Relaxed crystal structures

Zr3SnO8 (P2), relaxed in PBEsol:
{"group": "P2", "cell": {"a": 4.965, "b": 5.659, "c": 5.19, "beta": 89.07}, "sites": [["Zr", "1a", 0, 0, 0], ["Zr", "1b", 0, 0.6161, 0.5], ["Zr", "1c", 0.5, 0.5005, 0], ["Sn", "1d", 0.5, 0.1255, 0.5], ["O", "2e", 0.2344, 0.9012, 0.6764], ["O", "2e", 0.2184, 0.705, 0.1749], ["O", "2e", 0.2735, 0.2039, 0.183], ["O", "2e", 0.2717, 0.4007, 0.6844]]}

Zr3SnO8 (P-43m), relaxed in PBEsol:
{"group": "P-43m", "cell": {"a": 5.109}, "sites": [["Zr", "3c", 0, 0.5, 0.5], ["Sn", "1a", 0, 0, 0], ["O", "4e", 0.2234, 0.2234, 0.2234], ["O", "4e", 0.7115, 0.7115, 0.7115]]}

TiO2 (Imma), relaxed in r2SCAN:
{"group": "Imma", "cell": {"a": 6.5, "b": 11.815, "c": 6.504}, "sites": [["Ti", "4e", 0, 0.25, 0.0066], ["Ti", "8h", 0, 0.125, 0.5045], ["Ti", "4a", 0, 0, 0], ["O", "4e", 0, 0.25, 0.305], ["O", "4e", 0, 0.25, 0.6956], ["O", "8h", 0, -0.0001, 0.6954], ["O", "16j", 0.1954, 0.125, 0]]}
